Relaxed crystal structures

SbTe2 (P21/m), relaxed in r2SCAN+D4:
{"group": "P2_1/m", "cell": {"a": 7.419, "b": 4.267, "c": 13.792, "beta": 77.62}, "sites": [["Te", "2e", 0.1199, 0.25, -0.0433], ["Te", "2e", 0.6869, 0.25, 0.2252], ["Te", "2e", 0.8042, 0.25, 0.7754], ["Te", "2e", 0.2477, 0.25, 0.4987], ["Sb", "2e", 0.9804, 0.25, 0.3528], ["Sb", "2e", 0.5328, 0.25, 0.6497]]}

HgAs (P-3m1), relaxed in r2SCAN+D4:
{"group": "P-3m1", "cell": {"a": 3.533, "c": 10.125}, "sites": [["Hg", "2d", "1/3", "2/3", 0.1336], ["As", "2d", "1/3", "2/3", 0.5685]]}

Ta3S2 (I4/mmm), no spin, relaxed in r2SCAN+D4:
{"group": "I4/mmm", "cell": {"a": 3.312, "c": 16.036}, "sites": [["Ta", "2a", 0, 0, 0], ["Ta", "4e", 0, 0, 0.3993], ["S", "4e", 0, 0, 0.1654]]}

WTe2 (Pmn21), relaxed in optB86b-vdW:
{"group": "Pmn2_1", "cell": {"a": 3.5, "b": 6.281, "c": 14.23}, "sites": [["W", "2a", 0, 0.0624, 0], ["W", "2a", 0, 0.5836, 0.4846], ["Te", "2a", 0, 0.187, 0.3896], ["Te", "2a", 0, 0.3187, 0.8445], ["Te", "2a", 0, 0.6658, 0.0949], ["Te", "2a", 0, 0.8392, 0.64]]}
